Relaxed structures: Pbcm CaNb2O4(100) on I-4 Hg2GeSe4(001)

1 cell of CaNb2O4(100) on 2 of Hg2GeSe4(001), with [001] along [010]; the film is strained by −1.8% and −3.6% in the plane and +1.3% along its normal. The learned potential PET-MAD placed the film on the substrate, for up to three pairs of terminations. DFT then relaxed up to 6 Å on each side of the interface, with the rest of the substrate held and the rest of the film rigid, and the same atoms of each slab alone.

The interface (20 Ca, 8 Ge, 16 Hg, 40 Nb, 80 O and 32 Se atoms), relaxed in r2SCAN+rVV10:
196
Lattice="0 5.7278 0 -11.4556 0 0 0 0 64" pbc="T T F"
Hg -2.869 0 7.604
Se -10.265 1.366 7.729
Se -6.923 4.375 7.724
Se -4.727 1.613 7.853
Se -1.006 4.122 7.856
Hg -8.589 2.868 9.087
Ge -11.277 0.021 9.293
Ge -5.908 5.713 9.29
Hg -2.868 2.866 9.595
Se -1.426 1.017 10.81
Se -7.272 1.161 10.813
Se -9.914 4.573 10.811
Se -4.305 4.714 10.809
Hg -5.728 2.864 12.145
Hg 0 2.864 12.145
Se -9.679 1.368 13.484
Se -3.952 1.368 13.484
Se -7.504 4.359 13.484
Se -1.776 4.359 13.484
Hg -5.728 0 14.977
Hg 0 0 14.977
Ge -8.592 2.864 14.977
Ge -2.864 2.864 14.977
Se -7.096 1.776 16.471
Se -1.368 1.776 16.471
Se -10.087 3.952 16.471
Se -4.359 3.952 16.471
Hg -8.592 0 17.81
Hg -2.864 0 17.81
Se -10.368 1.496 19.149
Se -4.64 1.496 19.149
Se -6.815 4.232 19.149
Se -1.088 4.232 19.149
Ge -5.728 0 20.643
Ge 0 0 20.643
Hg -8.592 2.864 20.643
Hg -2.864 2.864 20.643
Se -7.223 1.088 22.137
Se -1.496 1.088 22.137
Se -9.96 4.64 22.137
Se -4.232 4.64 22.137
Hg -11.341 2.758 23.422
Hg -5.892 3.01 23.422
Se -1.678 4.379 24.642
Se -4.112 1.385 24.655
Se -9.664 1.425 24.987
Se -7.59 4.306 24.994
Ge -2.934 2.917 26.007
Hg -5.995 0.361 26.209
Hg -11.199 5.35 26.195
Ge -8.623 2.857 26.643
Se -1.565 1.627 27.48
Se -4.201 4.173 27.578
Se -7.282 1.588 28.089
Se -10.04 4.037 28.091
Nb -2.694 5.64 29.389
Nb -2.714 2.882 29.494
Hg -7.001 4.491 29.787
O -4.001 1.386 30.177
O -1.42 4.285 30.242
O -1.446 1.383 30.299
O -3.969 4.282 30.361
Ca -5.776 1.397 31.614
Ca -11.096 4.266 31.651
Nb -2.678 1.397 31.91
Nb -2.735 4.273 31.963
O -4.024 0.016 32.77
O -9.743 2.828 32.753
O -7.134 2.842 32.773
O -4.025 2.792 32.765
O -1.396 2.869 32.773
O -9.741 5.714 32.752
O -7.128 5.705 32.798
O -1.393 5.663 32.779
Nb -8.391 1.409 33.532
Nb -8.489 4.272 33.529
Ca -11.346 1.406 33.682
Ca -5.537 4.266 33.675
Nb -2.717 2.834 34.5
Nb -2.717 5.703 34.502
O -9.682 1.408 35.202
O -7.169 1.409 35.227
O -9.726 4.271 35.216
O -7.211 4.27 35.204
O -1.411 1.405 35.346
O -4.025 4.27 35.344
O -3.969 1.405 35.364
O -1.47 4.269 35.365
Nb -8.447 2.839 36.068
Nb -8.448 5.703 36.066
Ca -5.634 1.407 36.857
Ca -11.264 4.266 36.855
Nb -2.665 1.405 37.029
Nb -2.775 4.273 37.029
O -9.762 0.015 37.783
O -9.765 2.805 37.786
O -7.133 2.874 37.788
O -7.134 5.662 37.787
O -4.034 0.016 37.89
O -4.037 2.808 37.888
O -1.404 2.871 37.889
O -1.407 5.661 37.892
Nb -8.392 1.405 38.648
Nb -8.503 4.273 38.647
Ca -11.36 1.404 38.819
Ca -5.538 4.267 38.82
Nb -2.719 2.839 39.608
Nb -2.721 5.703 39.61
O -9.697 1.409 40.317
O -7.143 1.41 40.328
O -9.754 4.269 40.325
O -7.2 4.27 40.321
O -3.97 1.412 40.468
O -1.414 1.408 40.463
O -4.025 4.27 40.46
O -1.472 4.27 40.469
Nb -8.447 2.839 41.18
Nb -8.448 5.703 41.179
Ca -5.634 1.407 41.97
Ca -11.264 4.266 41.968
Nb -2.665 1.405 42.142
Nb -2.775 4.273 42.142
O -9.762 0.015 42.896
O -9.765 2.805 42.899
O -7.133 2.874 42.901
O -7.134 5.662 42.9
O -4.034 0.016 43.003
O -4.037 2.808 43.001
O -1.404 2.871 43.002
O -1.407 5.661 43.005
Nb -8.392 1.405 43.761
Nb -8.503 4.273 43.76
Ca -11.36 1.404 43.932
Ca -5.538 4.267 43.933
Nb -2.719 2.839 44.721
Nb -2.721 5.703 44.723
O -9.697 1.409 45.43
O -7.143 1.41 45.44
O -9.754 4.269 45.438
O -7.2 4.27 45.434
O -3.97 1.412 45.581
O -1.414 1.408 45.575
O -4.025 4.27 45.573
O -1.472 4.27 45.582
Nb -8.447 2.839 46.293
Nb -8.448 5.703 46.292
Ca -5.634 1.407 47.083
Ca -11.264 4.266 47.081
Nb -2.665 1.405 47.254
Nb -2.775 4.273 47.255
O -9.762 0.015 48.009
O -9.765 2.805 48.012
O -7.133 2.874 48.014
O -7.134 5.662 48.013
O -4.034 0.016 48.116
O -4.037 2.808 48.114
O -1.404 2.871 48.115
O -1.407 5.661 48.117
Nb -8.392 1.405 48.874
Nb -8.503 4.273 48.873
Ca -11.36 1.404 49.045
Ca -5.538 4.267 49.046
Nb -2.719 2.839 49.834
Nb -2.721 5.703 49.836
O -7.143 1.407 50.547
O -9.752 4.272 50.547
O -9.698 1.407 50.556
O -7.198 4.272 50.556
O -3.971 1.409 50.678
O -1.423 1.407 50.689
O -4.017 4.271 50.686
O -1.47 4.272 50.68
Nb -8.447 2.84 51.404
Nb -8.448 5.703 51.404
Ca -5.631 1.404 52.195
Ca -11.267 4.27 52.194
Nb -2.666 1.403 52.341
Nb -2.775 4.268 52.341
O -9.756 0.017 53.15
O -9.756 2.8 53.149
O -4.032 2.817 53.14
O -1.409 2.855 53.138
O -4.03 5.72 53.142
O -1.408 5.678 53.139
O -7.14 2.881 53.15
O -7.14 5.664 53.151
Nb -8.405 1.41 53.983
Nb -8.492 4.273 53.983
Ca -0.008 1.403 54.133
Ca -5.432 4.267 54.141
O -9.781 1.409 55.721
O -7.152 1.41 55.733
O -9.751 4.273 55.729
O -7.122 4.273 55.724
Nb -8.453 2.839 56.419
Nb -8.453 5.704 56.417

The strained slab of Pbcm CaNb2O4(100) alone (20 Ca, 40 Nb and 80 O atoms), relaxed in r2SCAN+rVV10:
140
Lattice="0 5.7278 0 -11.4556 0 0 0 0 40.32" pbc="T T F"
Nb -2.742 2.844 6.699
Nb -2.742 5.708 6.699
O -1.451 1.412 7.417
O -4.034 4.276 7.417
O -4.053 1.412 7.458
O -1.431 4.276 7.458
Ca -5.72 1.412 8.989
Ca -11.22 4.276 8.989
Nb -2.695 1.412 9.126
Nb -2.789 4.276 9.126
O -4.057 0.025 9.988
O -9.774 2.829 9.967
O -4.057 2.8 9.989
O -7.166 2.86 9.967
O -1.428 2.889 9.989
O -9.774 5.723 9.967
O -7.166 5.693 9.967
O -1.428 5.664 9.988
Nb -8.422 1.412 10.738
Nb -8.518 4.276 10.738
Ca -11.379 1.412 10.904
Ca -5.561 4.276 10.904
Nb -2.742 2.844 11.708
Nb -2.742 5.708 11.707
O -9.704 1.413 12.41
O -7.189 1.413 12.424
O -9.751 4.276 12.424
O -7.235 4.276 12.41
O -3.991 1.412 12.569
O -1.437 1.411 12.553
O -4.046 4.277 12.553
O -1.493 4.276 12.568
Nb -8.469 2.844 13.276
Nb -8.47 5.708 13.275
Ca -5.657 1.412 14.066
Ca -11.286 4.272 14.064
Nb -2.687 1.41 14.238
Nb -2.797 4.278 14.238
O -9.784 0.021 14.992
O -9.787 2.81 14.995
O -7.155 2.879 14.997
O -7.156 5.668 14.996
O -4.056 0.021 15.099
O -4.059 2.813 15.097
O -1.426 2.877 15.098
O -1.429 5.666 15.101
Nb -8.414 1.411 15.857
Nb -8.525 4.278 15.856
Ca -11.383 1.409 16.028
Ca -5.56 4.272 16.029
Nb -2.741 2.844 16.817
Nb -2.743 5.708 16.819
O -9.719 1.414 17.526
O -7.165 1.416 17.537
O -9.776 4.274 17.534
O -7.222 4.275 17.53
O -3.992 1.417 17.677
O -1.436 1.413 17.672
O -4.047 4.276 17.669
O -1.494 4.275 17.678
Nb -8.469 2.844 18.389
Nb -8.47 5.708 18.388
Ca -5.657 1.412 19.179
Ca -11.286 4.272 19.177
Nb -2.687 1.41 19.351
Nb -2.797 4.278 19.351
O -9.784 0.021 20.105
O -9.787 2.81 20.108
O -7.155 2.879 20.11
O -7.156 5.668 20.109
O -4.056 0.021 20.212
O -4.059 2.813 20.21
O -1.426 2.877 20.211
O -1.429 5.666 20.214
Nb -8.414 1.411 20.97
Nb -8.525 4.278 20.969
Ca -11.383 1.409 21.141
Ca -5.56 4.272 21.142
Nb -2.741 2.844 21.93
Nb -2.743 5.708 21.932
O -9.719 1.414 22.639
O -7.165 1.416 22.649
O -9.776 4.274 22.647
O -7.222 4.275 22.642
O -3.992 1.417 22.79
O -1.436 1.413 22.785
O -4.047 4.276 22.782
O -1.494 4.275 22.791
Nb -8.469 2.844 23.502
Nb -8.47 5.708 23.501
Ca -5.657 1.412 24.292
Ca -11.286 4.272 24.29
Nb -2.687 1.41 24.463
Nb -2.797 4.278 24.464
O -9.784 0.021 25.218
O -9.787 2.81 25.221
O -7.155 2.879 25.223
O -7.156 5.668 25.221
O -4.056 0.021 25.325
O -4.059 2.813 25.322
O -1.426 2.877 25.324
O -1.429 5.666 25.326
Nb -8.414 1.411 26.083
Nb -8.525 4.278 26.081
Ca -11.383 1.409 26.254
Ca -5.56 4.272 26.255
Nb -2.741 2.844 27.043
Nb -2.743 5.708 27.045
O -9.72 1.412 27.765
O -7.165 1.413 27.756
O -9.774 4.277 27.756
O -7.22 4.277 27.765
O -3.993 1.414 27.887
O -1.445 1.412 27.898
O -4.04 4.276 27.895
O -1.492 4.277 27.889
Nb -8.469 2.845 28.613
Nb -8.47 5.709 28.613
Ca -5.654 1.409 29.404
Ca -11.289 4.275 29.403
Nb -2.797 4.273 29.55
Nb -2.688 1.409 29.55
O -4.054 2.822 30.349
O -1.431 2.861 30.347
O -1.43 5.684 30.348
O -9.779 0.022 30.359
O -9.778 2.805 30.358
O -7.162 2.886 30.359
O -7.162 5.669 30.36
O -4.052 5.726 30.351
Nb -8.427 1.415 31.192
Nb -8.514 4.279 31.192
Ca -0.03 1.408 31.342
Ca -5.454 4.272 31.349
O -9.803 1.414 32.93
O -7.174 1.415 32.941
O -9.773 4.278 32.938
O -7.144 4.278 32.933
Nb -8.475 2.844 33.628
Nb -8.476 5.709 33.626

The interface (20 Ca, 8 Ge, 16 Hg, 40 Nb, 80 O and 32 Se atoms), relaxed in r2SCAN+rVV10:
196
Lattice="0 5.7278 0 -11.4556 0 0 0 0 64" pbc="T T F"
Hg -2.869 0 7.595
Se -10.265 1.366 7.72
Se -6.923 4.375 7.715
Se -4.727 1.613 7.844
Se -1.006 4.122 7.847
Hg -8.589 2.868 9.078
Ge -11.277 0.021 9.283
Ge -5.908 5.713 9.281
Hg -2.868 2.866 9.585
Se -1.426 1.017 10.801
Se -7.272 1.161 10.804
Se -9.914 4.573 10.802
Se -4.305 4.714 10.8
Hg -5.728 2.864 12.135
Hg 0 2.864 12.135
Se -9.679 1.368 13.475
Se -3.952 1.368 13.475
Se -7.504 4.359 13.475
Se -1.776 4.359 13.475
Hg -5.728 0 14.968
Hg 0 0 14.968
Ge -8.592 2.864 14.968
Ge -2.864 2.864 14.968
Se -7.096 1.776 16.462
Se -1.368 1.776 16.462
Se -10.087 3.952 16.462
Se -4.359 3.952 16.462
Hg -8.592 0 17.801
Hg -2.864 0 17.801
Se -10.368 1.496 19.14
Se -4.64 1.496 19.14
Se -6.815 4.232 19.14
Se -1.088 4.232 19.14
Ge -5.728 0 20.634
Ge 0 0 20.634
Hg -8.592 2.864 20.634
Hg -2.864 2.864 20.634
Se -7.223 1.088 22.128
Se -1.496 1.088 22.128
Se -9.96 4.64 22.128
Se -4.232 4.64 22.128
Hg -11.353 2.767 23.397
Hg -5.875 2.997 23.41
Se -1.706 4.356 24.635
Se -4.129 1.38 24.702
Se -9.624 1.482 24.97
Se -7.551 4.355 24.996
Ge -2.929 2.905 26.047
Hg -11.202 5.414 26.085
Hg -6.02 0.402 26.265
Ge -8.634 2.945 26.631
Se -1.565 1.563 27.503
Se -4.191 4.147 27.641
Se -10.166 4.046 28.036
Se -7.27 1.721 28.123
Nb -2.698 5.622 29.44
Nb -2.633 2.873 29.521
Hg -7.463 4.862 29.776
O -3.967 1.415 30.207
O -1.358 4.287 30.261
O -1.379 1.339 30.351
O -3.955 4.24 30.433
Ca -5.631 2.761 31.161
Ca -11.173 5.688 31.183
Nb -2.671 1.379 31.965
Nb -2.657 4.251 32.02
O -9.649 2.839 32.749
O -9.65 5.704 32.746
O -7.12 2.829 32.787
O -3.978 2.807 32.795
O -1.429 2.804 32.842
O -7.128 5.719 32.778
O -3.901 5.686 32.847
O -1.347 5.684 32.798
Nb -8.393 1.405 33.495
Nb -8.389 4.265 33.482
Ca -11.195 2.829 34.312
Ca -5.588 5.692 34.324
Nb -2.726 2.818 34.507
Nb -2.608 5.689 34.51
O -9.691 1.364 35.242
O -7.104 4.229 35.244
O -9.688 4.299 35.235
O -7.104 1.433 35.25
O -3.979 1.355 35.362
O -1.356 1.433 35.36
O -1.357 4.217 35.361
O -3.978 4.293 35.36
Nb -8.453 2.832 36.105
Nb -8.342 5.692 36.107
Ca -5.489 2.826 36.279
Ca -11.311 5.691 36.278
Nb -2.669 1.398 37.067
Nb -2.671 4.262 37.069
O -9.704 2.828 37.784
O -7.15 2.829 37.779
O -9.647 5.696 37.776
O -7.093 5.697 37.786
O -3.975 2.829 37.919
O -1.422 2.828 37.928
O -3.92 5.699 37.927
O -1.364 5.694 37.921
Nb -8.397 1.398 38.639
Nb -8.398 4.262 38.638
Ca -11.214 2.825 39.426
Ca -5.585 5.693 39.429
Nb -2.725 2.831 39.601
Nb -2.615 5.691 39.6
O -9.715 1.363 40.358
O -7.083 1.433 40.359
O -7.084 4.221 40.358
O -9.712 4.302 40.355
O -3.987 1.366 40.459
O -1.354 1.43 40.461
O -1.357 4.22 40.463
O -3.984 4.303 40.462
Nb -8.453 2.832 41.218
Nb -8.342 5.692 41.22
Ca -5.489 2.826 41.392
Ca -11.311 5.691 41.391
Nb -2.669 1.398 42.18
Nb -2.671 4.262 42.181
O -9.704 2.828 42.897
O -7.15 2.829 42.892
O -9.647 5.696 42.889
O -7.093 5.697 42.899
O -3.975 2.829 43.032
O -1.422 2.828 43.041
O -3.92 5.699 43.04
O -1.364 5.694 43.034
Nb -8.397 1.398 43.752
Nb -8.398 4.262 43.751
Ca -11.214 2.825 44.539
Ca -5.585 5.693 44.542
Nb -2.725 2.831 44.714
Nb -2.615 5.691 44.713
O -9.715 1.363 45.471
O -7.083 1.433 45.472
O -7.084 4.221 45.471
O -9.712 4.302 45.467
O -3.987 1.366 45.572
O -1.354 1.43 45.574
O -1.357 4.22 45.576
O -3.984 4.303 45.575
Nb -8.453 2.832 46.331
Nb -8.342 5.692 46.333
Ca -5.489 2.826 46.505
Ca -11.311 5.691 46.504
Nb -2.669 1.398 47.293
Nb -2.671 4.262 47.294
O -9.704 2.828 48.01
O -7.15 2.829 48.005
O -9.647 5.696 48.002
O -7.093 5.697 48.012
O -3.975 2.829 48.145
O -1.364 5.694 48.147
O -1.422 2.828 48.153
O -3.92 5.699 48.153
Nb -8.397 1.398 48.865
Nb -8.398 4.262 48.864
Ca -11.214 2.825 49.652
Ca -5.585 5.693 49.655
Nb -2.725 2.831 49.827
Nb -2.615 5.691 49.826
O -9.713 1.363 50.576
O -7.084 1.436 50.578
O -7.085 4.228 50.577
O -9.713 4.298 50.575
O -3.977 1.369 50.688
O -1.365 1.426 50.689
O -1.363 4.232 50.69
O -3.977 4.291 50.689
Nb -8.451 2.833 51.425
Nb -8.345 5.696 51.427
Ca -5.486 2.831 51.621
Ca -11.312 5.692 51.622
Nb -2.671 1.389 52.401
Nb -2.669 4.252 52.402
O -9.697 2.835 53.119
O -7.158 2.835 53.117
O -1.39 2.819 53.132
O -9.64 5.699 53.119
O -7.1 5.7 53.121
O -3.944 5.685 53.141
O -3.93 2.822 53.181
O -1.41 5.685 53.179
Nb -8.399 1.404 53.945
Nb -8.399 4.268 53.944
Ca -11.314 2.83 54.65
Ca -5.486 5.699 54.652
O -9.75 1.44 55.697
O -7.052 1.369 55.702
O -9.749 4.234 55.698
O -7.056 4.306 55.701
Nb -8.366 2.835 56.409
Nb -8.442 5.7 56.411

The strained slab of Pbcm CaNb2O4(100) alone (20 Ca, 40 Nb and 80 O atoms), relaxed in r2SCAN+rVV10:
140
Lattice="0 5.7278 0 -11.4556 0 0 0 0 40.32" pbc="T T F"
Nb -2.648 2.855 6.725
Nb -2.722 5.719 6.725
O -1.349 1.389 7.468
O -4.022 1.457 7.468
O -4.021 4.253 7.468
O -1.349 4.321 7.468
Ca -5.573 2.856 8.469
Ca -11.253 5.72 8.469
Nb -2.685 1.423 9.177
Nb -2.685 4.287 9.177
O -9.681 2.853 9.938
O -7.15 2.853 9.945
O -9.675 5.717 9.944
O -7.144 5.717 9.939
O -3.983 2.855 10.005
O -1.449 2.854 10.033
O -3.921 5.718 10.033
O -1.387 5.718 10.005
Nb -8.412 1.421 10.693
Nb -8.412 4.285 10.692
Ca -11.209 2.853 11.514
Ca -5.616 5.717 11.514
Nb -2.737 2.854 11.703
Nb -2.633 5.718 11.703
O -9.709 1.386 12.434
O -7.116 1.458 12.434
O -7.115 4.25 12.434
O -9.71 4.322 12.433
O -3.994 1.386 12.549
O -1.376 1.458 12.549
O -1.376 4.249 12.55
O -3.994 4.322 12.55
Nb -8.468 2.857 13.3
Nb -8.357 5.717 13.301
Ca -5.504 2.85 13.473
Ca -11.326 5.715 13.472
Nb -2.684 1.423 14.261
Nb -2.686 4.286 14.263
O -9.719 2.852 14.978
O -7.165 2.853 14.973
O -9.662 5.72 14.97
O -7.108 5.721 14.98
O -3.99 2.854 15.113
O -1.437 2.853 15.122
O -3.936 5.723 15.121
O -1.38 5.719 15.116
Nb -8.412 1.423 15.833
Nb -8.413 4.286 15.832
Ca -11.229 2.85 16.62
Ca -5.6 5.718 16.623
Nb -2.74 2.856 16.795
Nb -2.63 5.716 16.794
O -9.727 4.327 17.549
O -9.73 1.388 17.552
O -7.098 1.457 17.553
O -7.099 4.246 17.552
O -4.002 1.391 17.653
O -1.369 1.455 17.655
O -1.372 4.244 17.657
O -3.999 4.327 17.656
Nb -8.468 2.857 18.412
Nb -8.357 5.717 18.414
Ca -5.504 2.85 18.586
Ca -11.326 5.715 18.585
Nb -2.684 1.423 19.374
Nb -2.686 4.286 19.376
O -9.719 2.852 20.091
O -7.165 2.853 20.086
O -9.662 5.72 20.083
O -7.108 5.721 20.093
O -3.99 2.854 20.226
O -1.437 2.853 20.235
O -3.936 5.723 20.234
O -1.38 5.719 20.228
Nb -8.412 1.423 20.946
Nb -8.413 4.286 20.945
Ca -11.229 2.85 21.733
Ca -5.6 5.718 21.736
Nb -2.74 2.856 21.908
Nb -2.63 5.716 21.907
O -9.73 1.388 22.665
O -7.098 1.457 22.666
O -7.099 4.246 22.665
O -9.727 4.327 22.662
O -4.002 1.391 22.766
O -1.369 1.455 22.768
O -1.372 4.244 22.77
O -3.999 4.327 22.769
Nb -8.468 2.857 23.525
Nb -8.357 5.717 23.527
Ca -5.504 2.85 23.699
Ca -11.326 5.715 23.698
Nb -2.684 1.423 24.487
Nb -2.686 4.286 24.488
O -9.719 2.852 25.204
O -7.165 2.853 25.199
O -9.662 5.72 25.196
O -7.108 5.721 25.206
O -3.99 2.854 25.339
O -1.437 2.853 25.347
O -3.936 5.723 25.347
O -1.38 5.719 25.341
Nb -8.412 1.423 26.059
Nb -8.413 4.286 26.058
Ca -11.229 2.85 26.846
Ca -5.6 5.718 26.849
Nb -2.74 2.856 27.021
Nb -2.63 5.716 27.02
O -9.728 1.388 27.771
O -7.099 1.46 27.772
O -9.728 4.323 27.769
O -7.1 4.253 27.771
O -3.992 1.394 27.882
O -1.381 1.451 27.883
O -3.992 4.316 27.883
O -1.378 4.257 27.884
Nb -8.466 2.857 28.62
Nb -8.36 5.721 28.621
Ca -5.501 2.855 28.815
Ca -11.327 5.717 28.816
Nb -2.686 1.414 29.595
Nb -2.684 4.277 29.596
O -1.405 2.844 30.326
O -9.713 2.86 30.313
O -7.173 2.86 30.311
O -9.656 5.724 30.313
O -7.115 5.724 30.315
O -3.959 5.71 30.335
O -3.945 2.846 30.375
O -1.425 5.709 30.373
Nb -8.414 1.429 31.139
Nb -8.414 4.293 31.138
Ca -11.329 2.855 31.844
Ca -5.501 5.724 31.847
O -7.067 1.394 32.896
O -9.765 1.464 32.891
O -9.764 4.258 32.892
O -7.071 4.33 32.895
Nb -8.382 2.86 33.603
Nb -8.457 5.725 33.605
